Relaxed structures from a DFT study of CH3CH(CH)NC(CH3)O adsorbed on Co(0001)

They can include metastable forms and reference structures, such as a clean host or a free molecule. Learned potentials proposed many of the starting structures, and made any amorphous part.

A slab (C5Co64H8NO, net moment 103.2 μB), relaxed in rev-vdW-DF2 with the first 32 atoms held:
79
Lattice="9.913 0 0 -4.9565 8.5849 0 0 0 22.5" pbc="T T F"
Co 0 1.431 6
Co 2.478 1.431 6
Co 4.957 1.431 6
Co 7.435 1.431 6
Co -1.239 3.577 6
Co 1.239 3.577 6
Co 3.717 3.577 6
Co 6.196 3.577 6
Co -2.478 5.723 6
Co 0 5.723 6
Co 2.478 5.723 6
Co 4.957 5.723 6
Co -3.717 7.87 6
Co -1.239 7.87 6
Co 1.239 7.87 6
Co 3.717 7.87 6
Co 1.239 0.715 8.001
Co 3.717 0.715 8.001
Co 6.196 0.715 8.001
Co 8.674 0.715 8.001
Co 0 2.862 8.001
Co 2.478 2.862 8.001
Co 4.957 2.862 8.001
Co 7.435 2.862 8.001
Co -1.239 5.008 8.001
Co 1.239 5.008 8.001
Co 3.717 5.008 8.001
Co 6.196 5.008 8.001
Co -2.478 7.154 8.001
Co 0 7.154 8.001
Co 2.478 7.154 8.001
Co 4.957 7.154 8.001
Co 0.009 1.423 10.019
Co 4.964 1.428 10.037
Co 7.44 1.427 10.025
Co -1.23 3.593 10.034
Co 1.247 3.576 10.032
Co 3.714 3.57 10.047
Co -0.007 5.712 10.031
Co 2.492 5.722 10.015
Co -3.711 7.861 10.033
Co -1.235 7.869 10.031
Co 1.245 7.864 10.03
Co 3.723 7.863 10.033
Co 2.484 1.436 10.053
Co 6.195 3.595 10.055
Co -2.479 5.704 10.074
Co 4.982 5.712 10.054
Co 7.452 2.824 11.942
Co 1.237 0.693 11.971
Co 3.723 0.721 11.979
Co 6.205 0.708 11.974
Co 8.684 0.709 11.968
Co -0.005 2.815 11.984
Co 4.948 2.844 11.97
Co 2.466 2.863 12.047
Co -1.215 5.022 12.036
Co 1.262 5.036 11.985
Co 3.724 5.026 11.956
Co 2.478 7.145 11.969
Co -2.463 7.174 11.963
Co 0.013 7.164 11.961
Co 4.951 7.168 11.972
Co 6.198 5.006 12.122
C 1.022 3.706 13.38
H 1.942 3.253 13.878
N -1.21 4.549 13.922
O 6.454 4.869 14.049
C 0.087 4.143 14.514
C -2.344 4.542 14.609
H 0.819 6.176 14.697
H -0.07 3.266 15.174
C 0.705 5.286 15.335
H 1.701 4.997 15.703
C 7.454 4.099 16.044
H 7.079 3.062 16.056
H 0.074 5.548 16.197
H 6.706 4.725 16.547
H -1.516 4.134 16.597

A slab (C5Co64H8NO, net moment 103.5 μB), relaxed in rev-vdW-DF2 with the first 32 atoms held:
79
Lattice="9.913 0 0 -4.9565 8.5849 0 0 0 22.5" pbc="T T F"
Co 0 1.431 6
Co 2.478 1.431 6
Co 4.957 1.431 6
Co 7.435 1.431 6
Co -1.239 3.577 6
Co 1.239 3.577 6
Co 3.717 3.577 6
Co 6.196 3.577 6
Co -2.478 5.723 6
Co 0 5.723 6
Co 2.478 5.723 6
Co 4.957 5.723 6
Co -3.717 7.87 6
Co -1.239 7.87 6
Co 1.239 7.87 6
Co 3.717 7.87 6
Co 1.239 0.715 8.001
Co 3.717 0.715 8.001
Co 6.196 0.715 8.001
Co 8.674 0.715 8.001
Co 0 2.862 8.001
Co 2.478 2.862 8.001
Co 4.957 2.862 8.001
Co 7.435 2.862 8.001
Co -1.239 5.008 8.001
Co 1.239 5.008 8.001
Co 3.717 5.008 8.001
Co 6.196 5.008 8.001
Co -2.478 7.154 8.001
Co 0 7.154 8.001
Co 2.478 7.154 8.001
Co 4.957 7.154 8.001
Co 0 1.429 10.022
Co 2.484 1.425 10.032
Co 4.962 1.424 10.033
Co 7.442 1.431 10.017
Co -1.231 3.578 10.032
Co 1.251 3.582 10.018
Co 3.722 3.57 10.029
Co 6.195 3.583 10.014
Co -1.232 7.868 10.038
Co -2.465 5.718 10.053
Co -0.002 5.718 10.053
Co 2.488 5.74 10.054
Co 4.959 5.737 10.052
Co -3.72 7.856 10.05
Co 1.257 7.857 10.055
Co 3.724 7.873 10.076
Co 1.253 0.722 11.957
Co 3.72 0.707 11.98
Co 6.185 0.725 11.961
Co 8.66 0.775 11.966
Co 2.468 2.849 11.971
Co 0.035 2.868 11.995
Co 4.975 2.851 11.967
Co 7.411 2.884 11.979
Co 3.723 4.944 11.959
Co -1.235 4.998 12.046
Co 1.26 5.006 11.965
Co 6.184 5.005 11.965
Co -2.471 7.148 11.981
Co 0.006 7.149 11.982
Co 2.493 7.141 12.08
Co 4.962 7.136 12.07
C -1.231 3.261 13.416
O 3.762 7.204 13.8
N 8.643 0.875 13.897
H -1.202 4.27 13.929
C 8.61 2.207 14.531
C 3.813 8.316 14.512
H 6.455 2.208 14.774
H -0.405 2.323 15.173
C 7.35 2.394 15.389
H 7.3 3.427 15.763
C 4.042 8.128 15.98
H 4.821 7.365 16.115
H 7.34 1.712 16.252
H 9.3 0.47 16.482
H 3.123 7.747 16.452

A slab (C5Co64H8NO, net moment 103.1 μB), relaxed in rev-vdW-DF2 with the first 32 atoms held:
79
Lattice="9.913 0 0 -4.9565 8.5849 0 0 0 22.5" pbc="T T F"
Co 0 1.431 6
Co 2.478 1.431 6
Co 4.957 1.431 6
Co 7.435 1.431 6
Co -1.239 3.577 6
Co 1.239 3.577 6
Co 3.717 3.577 6
Co 6.196 3.577 6
Co -2.478 5.723 6
Co 0 5.723 6
Co 2.478 5.723 6
Co 4.957 5.723 6
Co -3.717 7.87 6
Co -1.239 7.87 6
Co 1.239 7.87 6
Co 3.717 7.87 6
Co 1.239 0.715 8.001
Co 3.717 0.715 8.001
Co 6.196 0.715 8.001
Co 8.674 0.715 8.001
Co 0 2.862 8.001
Co 2.478 2.862 8.001
Co 4.957 2.862 8.001
Co 7.435 2.862 8.001
Co -1.239 5.008 8.001
Co 1.239 5.008 8.001
Co 3.717 5.008 8.001
Co 6.196 5.008 8.001
Co -2.478 7.154 8.001
Co 0 7.154 8.001
Co 2.478 7.154 8.001
Co 4.957 7.154 8.001
Co -0.003 1.429 10.025
Co 2.477 1.429 10.03
Co 4.958 1.436 10.046
Co 7.453 1.422 10.05
Co -1.227 3.575 10.008
Co 1.249 3.577 10.036
Co 6.192 3.57 10.042
Co -2.47 5.719 10.024
Co 0.004 5.721 10.037
Co 2.485 5.719 10.039
Co 4.959 5.742 10.049
Co -3.729 7.858 10.05
Co -1.234 7.869 10.025
Co 1.247 7.858 10.004
Co 3.73 3.571 10.057
Co 3.743 7.871 10.069
Co 2.442 7.158 11.948
Co 1.244 0.726 11.955
Co 3.69 0.699 11.972
Co 6.137 0.719 11.979
Co 8.673 0.732 12.04
Co -0.008 2.868 11.958
Co 2.471 2.857 11.981
Co 7.415 2.889 11.999
Co -1.243 4.994 11.969
Co 1.23 5.006 11.98
Co 3.711 4.992 11.971
Co 6.209 5.02 11.954
Co -2.462 7.148 11.961
Co -0.008 7.158 11.964
Co 4.967 2.849 12.056
Co 4.963 7.148 12.114
C 6.41 2.016 13.408
N 8.213 0.44 13.912
H 5.571 2.591 13.917
O 4.69 7.262 14.038
C 7.239 1.374 14.523
C 3.859 8.065 14.606
H -1.227 2.97 14.767
H 6.54 0.801 15.165
C 7.941 2.439 15.379
H 7.209 3.176 15.743
C 3.64 7.828 16.077
H 8.443 1.989 16.247
H 3.734 6.754 16.275
H 2.665 8.185 16.429
H 4.425 8.345 16.652

A slab (C5Co64H8NO, net moment 103.1 μB), relaxed in rev-vdW-DF2 with the first 32 atoms held:
79
Lattice="9.913 0 0 -4.9565 8.5849 0 0 0 22.5" pbc="T T F"
Co 0 1.431 6
Co 2.478 1.431 6
Co 4.957 1.431 6
Co 7.435 1.431 6
Co -1.239 3.577 6
Co 1.239 3.577 6
Co 3.717 3.577 6
Co 6.196 3.577 6
Co -2.478 5.723 6
Co 0 5.723 6
Co 2.478 5.723 6
Co 4.957 5.723 6
Co -3.717 7.87 6
Co -1.239 7.87 6
Co 1.239 7.87 6
Co 3.717 7.87 6
Co 1.239 0.715 8.001
Co 3.717 0.715 8.001
Co 6.196 0.715 8.001
Co 8.674 0.715 8.001
Co 0 2.862 8.001
Co 2.478 2.862 8.001
Co 4.957 2.862 8.001
Co 7.435 2.862 8.001
Co -1.239 5.008 8.001
Co 1.239 5.008 8.001
Co 3.717 5.008 8.001
Co 6.196 5.008 8.001
Co -2.478 7.154 8.001
Co 0 7.154 8.001
Co 2.478 7.154 8.001
Co 4.957 7.154 8.001
Co -0.004 1.433 10.031
Co 2.48 1.423 10.018
Co 4.964 1.429 10.038
Co 7.435 1.419 10.039
Co -1.241 3.576 10.025
Co 1.244 3.59 10.043
Co 3.728 3.57 10.023
Co 6.202 3.57 10.019
Co -2.468 5.706 10.038
Co 2.472 5.714 10.043
Co 4.968 5.724 10.049
Co -3.736 7.871 10.021
Co -1.21 7.86 10.011
Co 0.019 5.715 10.076
Co 1.232 7.857 10.065
Co 3.721 7.86 10.057
Co -2.538 7.22 11.909
Co 1.234 0.75 11.964
Co 3.716 0.719 11.953
Co 6.185 0.708 11.99
Co 8.667 0.723 11.983
Co 2.499 2.842 11.953
Co -0.006 2.851 11.951
Co 4.977 2.874 11.974
Co 7.428 2.862 11.969
Co -1.243 4.999 12.005
Co 3.733 4.989 11.951
Co 6.196 5.015 12.045
Co 2.485 7.161 11.977
Co 4.971 7.159 12.05
Co 1.28 4.993 12.072
Co -0.064 7.139 12.066
C -3.416 6.356 13.41
N -1.018 5.886 13.808
O 1.064 4.977 14.021
H 5.559 6.68 13.951
C -0.044 5.319 14.549
C -2.302 6.278 14.462
H -1.901 8.409 14.534
H -2.585 5.476 15.174
C -2.18 7.602 15.23
H -3.146 7.863 15.689
C -0.218 4.962 16.002
H -1.422 7.553 16.023
H -0.919 4.114 16.077
H 0.75 4.65 16.404
H -0.625 5.783 16.603
